Relaxed structures: Zn0.5Cd0.5Te/Zn0.375Mg0.625Te on Zn0.5Cd0.5Te(001)

Each layer is strained to the substrate's lattice, and an alloy is one quasirandom cell.

Bulk Zn0.375Mg0.625Te, strained in its (001) plane (10 Mg, 16 Te and 6 Zn atoms), relaxed in r2SCAN+rVV10:
32
Lattice="8.9194 0 0 0 8.9194 0 0 0 12.6567" pbc="T T T"
Mg 4.449 0.033 0.817
Mg 4.48 4.429 0.824
Zn 8.915 0.047 0.853
Mg 0.013 4.434 0.867
Te 2.148 0.077 2.399
Te 6.759 0.076 2.396
Te 2.254 4.372 2.495
Te 6.694 4.371 2.5
Zn 2.205 2.186 4.01
Zn 6.717 2.183 4.011
Mg 2.203 6.714 3.989
Mg 6.716 6.715 3.99
Te 4.46 2.146 5.458
Te 0.001 2.222 5.537
Te 4.458 6.769 5.579
Te 0 6.686 5.654
Zn 0.001 0.024 7.065
Zn 4.459 0.034 7.062
Mg 4.448 4.432 7.082
Zn 8.914 4.428 7.065
Te 2.228 0.012 8.537
Te 6.692 0.011 8.535
Te 2.134 4.458 8.629
Te 6.771 4.458 8.624
Mg 2.187 2.203 10.234
Mg 6.731 2.204 10.228
Mg 2.189 6.724 10.249
Mg 6.73 6.724 10.247
Te 4.461 2.233 11.804
Te 8.918 2.16 11.924
Te 4.46 6.689 11.859
Te 0 6.78 11.982

A superlattice of the two layers (12 Cd, 15 Mg, 48 Te and 21 Zn atoms), relaxed in r2SCAN:
96
Lattice="8.9194 0 0 0 8.9194 0 0 0 37.8855" pbc="T T T"
Zn 0.032 0.063 0.83
Cd 0.029 4.407 0.837
Cd 4.425 4.389 0.824
Cd 4.436 0.054 0.857
Te 6.808 0.112 2.378
Te 2.116 0.023 2.465
Te 6.684 4.348 2.497
Te 2.23 4.457 2.587
Zn 2.189 2.201 3.997
Zn 6.735 2.189 4
Zn 2.181 6.738 3.986
Cd 6.728 6.727 4.002
Te 4.458 2.129 5.399
Te 0.006 2.232 5.521
Te 4.341 6.807 5.507
Te 0.114 6.692 5.63
Zn 0.039 0.043 7.037
Zn 4.414 0.051 7.022
Zn 0.047 4.422 7.043
Cd 4.421 4.431 7.033
Te 6.683 0.011 8.422
Te 2.229 0.11 8.55
Te 6.802 4.468 8.545
Te 2.121 4.35 8.671
Zn 2.183 2.184 10.191
Cd 6.725 2.194 10.198
Cd 2.191 6.73 10.186
Cd 6.738 6.746 10.19
Te 4.342 2.235 11.707
Te 0.11 2.114 11.833
Te 4.463 6.68 11.831
Te 0.006 6.815 11.955
Cd 0.039 4.428 13.445
Zn 0.051 0.046 13.488
Cd 4.416 0.039 13.462
Cd 4.398 4.415 13.488
Te 6.787 0.106 14.987
Te 6.697 4.349 15.105
Te 2.137 8.917 15.126
Te 2.197 4.473 15.245
Zn 2.188 2.195 16.631
Zn 6.729 2.184 16.609
Cd 6.718 6.726 16.62
Zn 2.18 6.734 16.666
Te 4.466 2.206 18.025
Te 8.911 2.161 18.138
Te 4.359 6.699 18.183
Te 0.081 6.768 18.287
Mg 4.448 4.394 19.727
Zn 0.01 0.063 19.753
Mg 4.446 0.055 19.751
Mg 0.014 4.41 19.776
Te 2.147 0.087 21.323
Te 6.77 0.07 21.293
Te 2.243 4.354 21.411
Te 6.68 4.367 21.381
Zn 2.206 2.184 22.937
Zn 6.724 2.182 22.903
Mg 2.203 6.706 22.886
Mg 6.717 6.705 22.882
Te 4.472 2.147 24.363
Te 8.916 2.22 24.447
Te 8.919 6.678 24.546
Te 4.462 6.763 24.465
Zn 4.462 0.026 25.95
Zn 8.918 0.013 25.964
Mg 4.462 4.435 25.971
Zn 8.918 4.426 25.97
Te 2.234 0.009 27.429
Te 6.688 0.008 27.432
Te 2.15 4.456 27.519
Te 6.771 4.457 27.521
Mg 2.2 2.203 29.119
Mg 6.723 2.203 29.117
Mg 2.199 6.723 29.131
Mg 6.724 6.723 29.131
Te 4.463 2.242 30.704
Te 4.463 6.677 30.746
Te 0 2.156 30.796
Te 0 6.783 30.841
Mg 4.465 0.025 32.345
Zn 0 0.039 32.385
Mg 0.003 4.444 32.371
Mg 4.47 4.434 32.393
Te 2.166 0.051 33.915
Te 6.76 0.057 33.929
Te 2.218 4.39 34.019
Te 6.714 4.387 34.034
Zn 2.201 2.18 35.496
Zn 6.737 2.182 35.522
Mg 2.192 6.712 35.544
Mg 6.733 6.714 35.554
Te 4.453 2.203 36.923
Te 0.026 2.132 37.042
Te 4.459 6.693 37.105
Te 0.006 6.797 37.228
